Relaxed structures from a DFT study of the aqueous oxidation of the Ga-As bond of Ga(OH)2(H2O)-AsH2 (a cluster model of GaAs) by Cl2; 3 further explicit waters

They can include metastable forms and fragments. Learned potentials proposed many of the starting structures.

The reactants' complex (1 As, 2 Cl, 1 Ga, 12 H and 6 O atoms, singlet), relaxed in B3LYP-D4 in a continuum of water:
22
pbc="F F F"
O -0.243 -0.21 2.07
Ga -0.988 -0.736 0.438
O -1.15 0.876 -0.549
O 0.583 -1.361 -0.618
As -2.76 -2.381 0.254
Cl -1.932 0.357 -2.746
Cl -2.607 -0.111 -4.679
O 2.349 0.417 2.272
O 1.024 2.311 -1.275
O 2.575 0.222 -0.435
H -0.541 -0.782 2.793
H -1.864 1.436 -0.207
H 0.859 -2.275 -0.437
H 1.424 -0.763 -0.555
H -3.827 -1.344 0.594
H -2.611 -2.815 1.71
H 2.407 1.312 2.637
H 1.374 0.204 2.247
H 0.195 1.82 -1.036
H 0.986 2.424 -2.237
H 2.138 1.038 -0.785
H 2.61 0.359 0.546

The products' complex (1 As, 2 Cl, 1 Ga, 12 H and 6 O atoms, singlet), relaxed in B3LYP-D4 in a continuum of water:
22
pbc="F F F"
O 0.039 -0.836 1.877
Ga -1.333 -0.536 -1.558
O -1.363 1.187 -0.894
O 2.375 0.639 1.559
As 1.957 -1.612 -1.188
Cl -3.084 -1.719 -0.915
Cl -1.03 -0.652 -3.733
O 0.157 -1.322 -0.653
O 1.188 2.252 -0.458
O -1.788 1.107 1.782
H 1.591 1.687 0.235
H -0.166 -1.559 2.489
H -1.946 1.778 -1.396
H 1.602 0.069 1.772
H 1.972 -0.456 -2.182
H 1.559 -2.619 -2.262
H 0.112 -1.192 0.357
H -1.721 1.197 0.795
H -0.695 -0.162 1.96
H -2.701 0.833 1.952
H 0.298 1.867 -0.616
H 2.977 0.049 1.079

A reactant or product on its own (2 Cl, 6 H and 3 O atoms, singlet), relaxed in B3LYP-D4 in a continuum of water:
11
pbc="F F F"
Cl -1.146 1.854 3.192
Cl 0.353 1.409 1.817
O 2.104 0.839 0.174
O -1.909 -0.787 -0.254
O 0.539 -0.599 -1.507
H 1.558 0.316 -0.473
H 2.294 1.677 -0.275
H -2.506 -1.449 -0.637
H -1.83 -1.043 0.679
H 0.88 -1.495 -1.65
H -0.336 -0.723 -1.065

A reactant or product on its own (2 Cl atoms, singlet), relaxed in B3LYP-D4 in a continuum of water:
2
pbc="F F F"
Cl 0.495 -0.059 0.883
Cl -0.495 0.059 -0.883

A reactant or product on its own (1 As, 1 Cl and 2 H atoms, singlet), relaxed in B3LYP-D4 in a continuum of water:
4
pbc="F F F"
Cl -0.718 1.144 -1.24
As -0.381 -0.118 0.624
H 0.031 -1.356 -0.17
H 1.069 0.33 0.785
